Relaxed structures: Cmcm BaPd(010) on Pnma SrY2O4(001)

5 cells of BaPd(010) on 3 of SrY2O4(001), with [201] along [100]; the film is strained by +2.6% and −1.4% in the plane and −0.5% along its normal. The learned potential PET-MAD placed the film on the substrate, for up to three pairs of terminations. DFT then relaxed up to 6 Å on each side of the interface, with the rest of the substrate held and the rest of the film rigid, and the same atoms of each slab alone.

The interface (20 Ba, 96 O, 20 Pd, 24 Sr and 48 Y atoms), relaxed in r2SCAN+rVV10:
208
Lattice="0 10.0304 0 -10.2114 0 0 0 0 48" pbc="T T F"
O -9.359 9.714 7.052
O -5.955 9.714 7.052
O -2.551 9.714 7.052
O -7.659 2.806 7.639
O -4.255 2.806 7.639
O -0.851 2.806 7.639
Sr -9.362 7.52 7.806
Sr -5.958 7.52 7.806
Sr -2.554 7.52 7.806
Y -7.658 0.623 7.98
Y -4.254 0.623 7.98
Y -0.85 0.623 7.98
Y -9.36 3.994 8.191
Y -5.956 3.994 8.191
Y -2.553 3.994 8.191
O -7.663 5.667 8.287
O -4.259 5.667 8.287
O -0.855 5.667 8.287
O -7.659 8.536 9.309
O -4.256 8.536 9.309
O -0.852 8.536 9.309
O -9.361 1.187 9.674
O -5.958 1.187 9.674
O -2.554 1.187 9.674
O -9.361 4.256 10.337
O -5.958 4.256 10.337
O -2.554 4.256 10.337
Y -7.66 5.8 10.734
Y -4.256 5.8 10.734
Y -0.852 5.8 10.734
Y -9.36 9.237 10.745
Y -5.956 9.237 10.745
Y -2.552 9.237 10.745
Sr -7.659 2.4 11.127
Sr -4.255 2.4 11.127
Sr -0.851 2.4 11.127
O -9.362 7.079 11.537
O -5.958 7.079 11.537
O -2.554 7.079 11.537
O -7.659 9.882 11.979
O -4.255 9.882 11.979
O -0.851 9.882 11.979
O -7.659 4.866 12.777
O -4.255 4.866 12.777
O -0.851 4.866 12.777
O -9.361 2.122 13.262
O -5.957 2.122 13.262
O -2.553 2.122 13.262
Sr -7.659 7.5 13.566
Sr -4.255 7.5 13.566
Sr -0.851 7.5 13.566
Y -7.659 0.778 14.02
Y -4.255 0.778 14.02
Y -0.851 0.778 14.02
Y -9.361 4.243 14.035
Y -5.957 4.243 14.035
Y -2.553 4.243 14.035
O -9.361 9.28 14.427
O -5.957 9.28 14.427
O -2.553 9.28 14.427
O -9.361 6.284 15.117
O -5.957 6.284 15.117
O -2.553 6.284 15.117
O -7.659 3.746 15.582
O -4.255 3.746 15.582
O -0.851 3.746 15.582
O -7.659 0.751 16.272
O -4.255 0.751 16.272
O -0.851 0.751 16.272
Y -7.659 5.788 16.664
Y -4.255 5.788 16.664
Y -0.851 5.788 16.664
Y -9.361 9.252 16.679
Y -5.957 9.252 16.679
Y -2.553 9.252 16.679
Sr -9.361 2.53 17.133
Sr -5.957 2.53 17.133
Sr -2.553 2.53 17.133
O -7.659 7.908 17.437
O -4.255 7.908 17.437
O -0.851 7.908 17.437
O -9.361 5.164 17.923
O -5.957 5.164 17.923
O -2.553 5.164 17.923
O -9.361 0.149 18.721
O -5.957 0.149 18.721
O -2.553 0.149 18.721
O -7.659 2.893 19.206
O -4.255 2.893 19.206
O -0.851 2.893 19.206
Sr -9.361 7.545 19.511
Sr -5.957 7.545 19.511
Sr -2.553 7.545 19.511
Y -7.659 0.772 19.979
Y -4.255 0.772 19.979
Y -0.851 0.772 19.979
Y -9.361 4.237 19.965
Y -5.957 4.237 19.965
Y -2.553 4.237 19.965
O -7.659 5.766 20.371
O -4.255 5.766 20.371
O -0.851 5.766 20.371
O -7.659 8.762 21.061
O -4.255 8.762 21.061
O -0.851 8.762 21.061
O -9.361 1.269 21.526
O -5.957 1.269 21.526
O -2.553 1.269 21.526
O -9.361 4.264 22.216
O -5.957 4.264 22.216
O -2.553 4.264 22.216
Y -7.659 5.794 22.623
Y -4.255 5.794 22.623
Y -0.851 5.794 22.623
Y -9.361 9.258 22.609
Y -5.957 9.258 22.609
Y -2.553 9.258 22.609
Sr -7.659 2.485 23.077
Sr -4.255 2.485 23.077
Sr -0.851 2.485 23.077
O -9.361 7.137 23.382
O -5.957 7.137 23.382
O -2.553 7.137 23.382
O -7.659 9.882 23.867
O -4.255 9.882 23.867
O -0.851 9.882 23.867
O -7.648 4.844 24.638
O -0.855 4.84 24.634
O -4.255 4.857 24.651
O -9.339 2.086 25.143
O -2.565 2.101 25.127
O -5.961 2.091 25.166
Sr -4.276 7.468 25.422
Sr -0.823 7.476 25.448
Sr -7.673 7.478 25.51
Y -4.267 0.776 25.909
Y -0.84 0.798 25.883
Y -9.359 4.232 25.877
Y -5.957 4.241 25.896
Y -2.547 4.222 25.898
Y -7.653 0.764 25.95
O -2.561 9.234 26.192
O -9.345 9.317 26.396
O -5.971 9.258 26.372
O -9.359 6.2 26.945
O -5.956 6.259 26.988
O -2.558 6.288 26.962
O -7.661 3.683 27.424
O -4.242 3.662 27.392
O -0.844 3.676 27.397
O -0.956 0.723 28.123
O -4.221 0.652 28.215
Y -2.529 9.059 28.309
O -7.588 0.761 28.358
Y -4.208 5.744 28.533
Y -0.863 5.76 28.539
Y -7.675 5.722 28.571
Y -5.974 9.065 28.582
Y -9.416 9.3 28.65
Sr -9.379 2.608 28.91
Sr -5.869 2.583 28.915
Sr -2.592 2.468 28.977
O -7.771 7.889 29.105
O -4.192 7.902 29.149
O -0.83 7.912 29.066
O -5.921 4.924 29.628
O -2.531 4.845 29.68
O -9.435 4.981 29.758
Pd -0.181 0.763 31.659
Ba -9.057 7.305 31.7
Ba -0.985 3.946 31.841
Ba -3.186 9.066 31.751
Ba -5.058 5.201 31.991
Ba -7.326 1.169 32.129
Pd -4.116 2.152 32.307
Pd -6.127 8.354 32.82
Pd -8.048 4.283 33.138
Pd -1.983 6.505 33.243
Pd -1.948 1.383 33.861
Pd -5.911 3.195 34.389
Pd -10.088 5.431 34.514
Pd -4.152 7.404 34.497
Pd -8.095 9.35 34.501
Ba -4.963 0.353 35.109
Ba -0.919 8.57 35.139
Ba -9.246 2.308 35.15
Ba -3 4.264 35.221
Ba -7.102 6.372 35.265
Ba -1.983 1.365 37.783
Ba -6.067 3.371 37.783
Ba -10.152 5.377 37.783
Ba -4.025 7.383 37.783
Ba -8.11 9.389 37.783
Pd -5.046 0.368 38.602
Pd -9.131 2.374 38.602
Pd -3.004 4.38 38.602
Pd -7.088 6.387 38.602
Pd -0.961 8.393 38.602
Pd -7.092 1.367 40.092
Pd -0.965 3.373 40.092
Pd -5.05 5.379 40.092
Pd -9.134 7.385 40.092
Pd -3.007 9.391 40.092
Ba -10.151 0.364 41.091
Ba -4.024 2.37 41.091
Ba -8.109 4.376 41.091
Ba -1.982 6.382 41.091
Ba -6.066 8.388 41.091

The strained slab of Cmcm BaPd(010) alone (20 Ba and 20 Pd atoms), relaxed in r2SCAN+rVV10:
40
Lattice="0 10.0304 0 -10.2114 0 0 0 0 22.4" pbc="T T F"
Ba -7.105 1.367 6.582
Ba -0.978 3.374 6.582
Ba -5.065 5.379 6.582
Ba -9.149 7.385 6.583
Ba -3.021 9.393 6.583
Pd -10.173 0.366 7.559
Pd -4.048 2.369 7.552
Pd -8.127 4.378 7.553
Pd -1.999 6.381 7.558
Pd -6.088 8.389 7.558
Pd -2.004 1.371 9.08
Pd -6.086 3.375 9.081
Pd -10.167 5.38 9.082
Pd -4.043 7.387 9.078
Pd -8.129 9.394 9.081
Ba -5.064 0.364 9.909
Ba -9.148 2.37 9.909
Ba -3.022 4.375 9.908
Ba -7.106 6.381 9.909
Ba -0.98 8.388 9.909
Ba -2.002 1.365 12.465
Ba -6.087 3.371 12.465
Ba -10.171 5.377 12.465
Ba -4.044 7.383 12.465
Ba -8.129 9.389 12.465
Pd -5.066 0.368 13.284
Pd -9.15 2.374 13.284
Pd -3.023 4.381 13.284
Pd -7.108 6.387 13.284
Pd -0.981 8.393 13.284
Pd -7.111 1.367 14.774
Pd -0.985 3.373 14.774
Pd -5.069 5.379 14.774
Pd -9.154 7.385 14.774
Pd -3.027 9.392 14.774
Ba -10.17 0.364 15.773
Ba -4.043 2.37 15.773
Ba -8.128 4.376 15.773
Ba -2.001 6.382 15.773
Ba -6.086 8.388 15.773
